Relaxed structures: P2/c GdTaO4(010) on R-3m SnSb2Te4(0001)

3 cells of GdTaO4(010) on 5 of SnSb2Te4(0001), with [10-1] along [10-10]; the film is strained by +4.2% and −4.4% in the plane and +0.3% along its normal. The learned potential PET-MAD placed the film on the substrate, for up to three pairs of terminations. DFT then relaxed up to 6 Å on each side of the interface, with the rest of the substrate held and the rest of the film rigid, and the same atoms of each slab alone.

The interface (24 Gd, 96 O, 20 Sb, 10 Sn, 24 Ta and 40 Te atoms), relaxed in r2SCAN+rVV10:
214
Lattice="0 7.5049 0 -10.8323 -3.7524 0 0 0 61.44" pbc="T T F"
Te -8.664 -2.498 6.524
Te -10.831 1.255 6.524
Te -6.498 1.255 6.524
Te -2.165 1.255 6.524
Te -4.331 5.007 6.524
Sb -10.828 -3.746 8.189
Sb -8.662 0.007 8.189
Sb -4.329 0.007 8.189
Sb -6.495 3.759 8.189
Sb -2.162 3.759 8.189
Te -6.501 -1.249 10.172
Te -8.668 2.504 10.172
Te -4.335 2.504 10.172
Te -0.002 2.504 10.172
Te -2.168 6.256 10.172
Sn -8.666 -2.502 12.046
Sn -6.499 1.251 12.046
Sn -2.167 1.251 12.046
Sn -4.333 5.003 12.046
Sn 0 5.003 12.046
Te -8.666 0 13.926
Te -4.333 0 13.926
Te 0 0 13.926
Te -6.499 3.752 13.926
Te -2.167 3.752 13.926
Sb -6.499 -1.251 15.901
Sb -8.666 2.502 15.901
Sb -4.333 2.502 15.901
Sb 0 2.502 15.901
Sb -2.167 6.254 15.901
Te -8.666 -2.502 17.559
Te -6.499 1.251 17.559
Te -2.167 1.251 17.559
Te -4.333 5.003 17.559
Te 0 5.003 17.559
Te -8.666 0 20.635
Te -4.333 0 20.635
Te 0 0 20.635
Te -6.499 3.752 20.635
Te -2.167 3.752 20.635
Sb -6.499 -1.251 22.293
Sb -8.666 2.502 22.293
Sb -4.333 2.502 22.293
Sb 0 2.502 22.293
Sb -2.167 6.254 22.293
Te -8.666 -2.502 24.268
Te -6.499 1.251 24.268
Te -2.167 1.251 24.268
Te -4.333 5.003 24.268
Te 0 5.003 24.268
Sn -8.666 0 26.149
Sn -4.333 0 26.149
Sn 0 0 26.149
Sn -6.499 3.752 26.149
Sn -2.167 3.752 26.149
Te -8.665 2.495 27.984
Te -4.334 2.531 28.046
Te -0.003 2.493 27.989
Te -6.503 -1.26 28.056
Te -2.164 6.247 28.056
Sb -8.629 -2.446 29.959
Sb -4.34 5.01 29.982
Sb -0.051 5.059 29.964
Sb -6.513 1.28 30.068
Sb -2.163 1.28 30.072
Te -6.529 3.786 31.632
Te -2.136 3.79 31.634
Te -8.605 -0.057 31.669
Te -4.342 0.115 31.688
Te -0.07 7.451 31.67
O -10.127 -1.833 34.088
O -5.834 -1.777 34.094
O -6.51 1.84 34.1
O -2.233 1.843 34.1
O -9.444 1.91 34.089
O -2.902 5.725 34.092
Gd -7.98 -1.816 34.895
Gd -4.371 1.871 34.912
Gd -0.759 5.685 34.9
Ta -7.98 1.906 35.209
Ta -0.761 1.907 35.206
Ta -4.367 5.673 35.209
O -8.008 3.731 35.94
O -0.819 3.727 35.939
O -4.325 3.847 35.925
O -4.411 -0.033 36.009
O -7.951 0.098 35.989
O -0.699 0.101 35.981
O -6.097 -1.98 36.723
O -9.861 -1.696 36.724
O -9.712 1.778 36.723
O -2.491 1.768 36.733
O -6.25 2.047 36.724
O -2.631 5.803 36.726
Ta -9.777 0.038 37.528
Ta -2.568 0.033 37.54
Ta -6.179 3.788 37.521
Gd -6.173 0.034 37.8
Gd -9.792 3.791 37.791
Gd -2.56 3.788 37.785
O -4.715 3.48 38.633
O -7.635 4.098 38.64
O -0.411 4.1 38.638
O -8.328 -0.269 38.657
O -1.105 -0.272 38.655
O -4.021 0.341 38.666
O -10.139 -2.177 39.571
O -5.822 -1.499 39.575
O -6.529 1.576 39.571
O -9.432 2.253 39.575
O -2.211 2.253 39.575
O -2.918 5.328 39.571
Gd -7.98 -1.841 40.408
Gd -4.369 1.911 40.408
Gd -0.758 5.664 40.408
Ta -7.979 1.913 40.721
Ta -0.758 1.913 40.721
Ta -4.369 5.665 40.721
O -4.34 -0.07 41.529
O -8.01 0.143 41.526
O -0.789 0.143 41.526
O -7.951 3.682 41.529
O -0.729 3.682 41.529
O -4.4 3.895 41.526
O -6.143 -1.948 42.172
O -9.817 -1.733 42.169
O -9.753 1.804 42.172
O -2.532 1.804 42.172
O -6.207 2.019 42.169
O -2.596 5.772 42.169
Ta -9.787 0.036 42.978
Ta -2.565 0.036 42.978
Ta -6.176 3.788 42.978
Gd -6.177 0.035 43.289
Gd -9.787 3.788 43.289
Gd -2.566 3.788 43.289
O -8.333 -0.302 44.124
O -1.112 -0.302 44.124
O -4.017 0.378 44.124
O -4.723 3.45 44.124
O -7.628 4.131 44.124
O -0.407 4.131 44.124
O -10.139 -2.177 45.048
O -6.529 1.576 45.048
O -2.918 5.328 45.048
O -5.822 -1.499 45.053
O -9.432 2.253 45.053
O -2.211 2.253 45.053
Gd -7.98 -1.841 45.886
Gd -4.369 1.911 45.886
Gd -0.758 5.664 45.886
Ta -7.979 1.913 46.198
Ta -0.758 1.913 46.198
Ta -4.369 5.665 46.198
O -4.34 -0.07 47.007
O -8.01 0.143 47.003
O -0.789 0.143 47.003
O -7.951 3.682 47.007
O -0.729 3.682 47.007
O -4.4 3.895 47.003
O -6.143 -1.948 47.649
O -9.817 -1.733 47.647
O -9.753 1.804 47.649
O -2.532 1.804 47.649
O -6.207 2.019 47.647
O -2.596 5.772 47.647
Ta -9.787 0.036 48.456
Ta -2.565 0.036 48.456
Ta -6.176 3.788 48.456
Gd -6.177 0.035 48.767
Gd -9.787 3.788 48.767
Gd -2.566 3.788 48.767
O -8.333 -0.302 49.602
O -1.112 -0.302 49.602
O -4.017 0.378 49.602
O -4.723 3.45 49.602
O -7.628 4.131 49.602
O -0.407 4.131 49.602
O -10.12 -2.15 50.49
O -5.842 -1.526 50.489
O -6.51 1.602 50.49
O -9.453 2.226 50.489
O -2.231 2.226 50.489
O -2.899 5.354 50.49
Gd -7.979 -1.84 51.345
Gd -4.368 1.913 51.345
Gd -0.757 5.665 51.345
Ta -7.982 1.913 51.595
Ta -0.76 1.913 51.595
Ta -4.371 5.666 51.595
O -4.334 -0.096 52.394
O -8.026 0.17 52.391
O -0.805 0.17 52.391
O -7.944 3.656 52.394
O -0.723 3.656 52.394
O -4.415 3.922 52.391
O -6.224 -1.92 53.162
O -9.75 -1.757 53.167
O -9.835 1.833 53.162
O -2.613 1.833 53.162
O -6.14 1.996 53.167
O -2.529 5.748 53.167
Ta -9.794 0.039 53.958
Ta -2.572 0.039 53.958
Ta -6.183 3.791 53.958
Gd -6.182 0.037 54.129
Gd -9.793 3.789 54.129
Gd -2.571 3.789 54.129
O -8.285 0.044 55.022
O -4.08 0.038 55.023
O -1.064 0.044 55.022
O -7.691 3.79 55.023
O -4.675 3.796 55.022
O -0.47 3.79 55.023

The strained slab of P2/c GdTaO4(010) alone (24 Gd, 96 O and 24 Ta atoms), relaxed in r2SCAN+rVV10:
144
Lattice="0 7.5049 0 -10.8323 -3.7524 0 0 0 34.56" pbc="T T F"
O -10.104 -1.837 6.782
O -5.85 -1.844 6.783
O -9.461 1.908 6.783
O -6.494 1.916 6.782
O -2.24 1.908 6.783
O -2.883 5.668 6.782
Gd -7.978 -1.841 7.647
Gd -4.367 1.912 7.647
Gd -0.756 5.664 7.647
Ta -7.977 1.912 7.873
Ta -0.756 1.912 7.873
Ta -4.366 5.664 7.873
O -4.414 -0.046 8.666
O -7.928 0.116 8.665
O -0.707 0.116 8.665
O -8.025 3.707 8.666
O -0.803 3.707 8.666
O -4.317 3.869 8.665
O -6.126 -1.983 9.421
O -9.826 -1.699 9.419
O -9.737 1.77 9.421
O -2.516 1.77 9.421
O -6.215 2.054 9.419
O -2.604 5.806 9.419
Ta -9.783 0.035 10.229
Ta -2.561 0.035 10.229
Ta -6.172 3.788 10.229
Gd -6.172 0.036 10.485
Gd -9.783 3.788 10.485
Gd -2.561 3.788 10.485
O -8.323 -0.263 11.348
O -1.101 -0.263 11.348
O -4.021 0.337 11.348
O -4.712 3.489 11.349
O -7.631 4.089 11.349
O -0.41 4.089 11.349
O -10.136 -2.177 12.263
O -5.819 -1.499 12.268
O -6.526 1.576 12.263
O -9.429 2.253 12.268
O -2.208 2.253 12.268
O -2.915 5.328 12.263
Gd -7.977 -1.841 13.101
Gd -4.366 1.912 13.101
Gd -0.755 5.664 13.101
Ta -7.976 1.913 13.414
Ta -0.755 1.913 13.414
Ta -4.366 5.665 13.414
O -4.337 -0.07 14.222
O -8.007 0.143 14.218
O -0.786 0.143 14.218
O -7.948 3.682 14.222
O -0.726 3.682 14.222
O -4.397 3.895 14.218
O -6.14 -1.948 14.864
O -9.814 -1.733 14.862
O -9.75 1.804 14.864
O -2.529 1.804 14.864
O -6.204 2.019 14.862
O -2.593 5.772 14.862
Ta -9.784 0.036 15.671
Ta -2.562 0.036 15.671
Ta -6.173 3.788 15.671
Gd -6.174 0.036 15.982
Gd -9.784 3.788 15.982
Gd -2.563 3.788 15.982
O -8.33 -0.302 16.817
O -1.109 -0.302 16.817
O -4.014 0.378 16.817
O -4.72 3.45 16.817
O -7.625 4.131 16.817
O -0.404 4.131 16.817
O -10.136 -2.177 17.741
O -5.819 -1.499 17.745
O -6.526 1.576 17.741
O -9.429 2.253 17.745
O -2.208 2.253 17.745
O -2.915 5.328 17.741
Gd -7.977 -1.841 18.578
Gd -4.366 1.912 18.578
Gd -0.755 5.664 18.578
Ta -7.976 1.913 18.891
Ta -0.755 1.913 18.891
Ta -4.366 5.665 18.891
O -4.337 -0.07 19.699
O -8.007 0.143 19.696
O -0.786 0.143 19.696
O -7.948 3.682 19.699
O -0.726 3.682 19.699
O -4.397 3.895 19.696
O -6.14 -1.948 20.342
O -9.814 -1.733 20.339
O -9.75 1.804 20.342
O -2.529 1.804 20.342
O -6.204 2.019 20.339
O -2.593 5.772 20.339
Ta -9.784 0.036 21.148
Ta -2.562 0.036 21.148
Ta -6.173 3.788 21.148
Gd -6.174 0.036 21.459
Gd -9.784 3.788 21.459
Gd -2.563 3.788 21.459
O -8.33 -0.302 22.295
O -1.109 -0.302 22.295
O -4.014 0.378 22.294
O -4.72 3.45 22.295
O -7.625 4.131 22.294
O -0.404 4.131 22.294
O -10.117 -2.15 23.183
O -5.839 -1.526 23.182
O -6.507 1.602 23.183
O -9.45 2.226 23.182
O -2.228 2.226 23.182
O -2.896 5.355 23.183
Gd -7.976 -1.839 24.038
Gd -4.365 1.913 24.038
Gd -0.755 5.665 24.038
Ta -7.979 1.913 24.288
Ta -0.757 1.913 24.288
Ta -4.368 5.666 24.288
O -4.331 -0.096 25.087
O -8.023 0.17 25.084
O -0.802 0.17 25.084
O -7.941 3.656 25.087
O -0.72 3.656 25.087
O -4.412 3.922 25.084
O -6.221 -1.92 25.854
O -9.747 -1.756 25.86
O -9.832 1.833 25.854
O -2.61 1.833 25.854
O -6.137 1.996 25.86
O -2.526 5.748 25.86
Ta -9.791 0.039 26.651
Ta -2.569 0.039 26.651
Ta -6.18 3.791 26.651
Gd -6.179 0.037 26.821
Gd -9.79 3.789 26.821
Gd -2.568 3.789 26.821
O -8.282 0.044 27.714
O -4.077 0.038 27.716
O -1.061 0.044 27.714
O -7.688 3.79 27.716
O -4.671 3.796 27.714
O -0.467 3.79 27.716
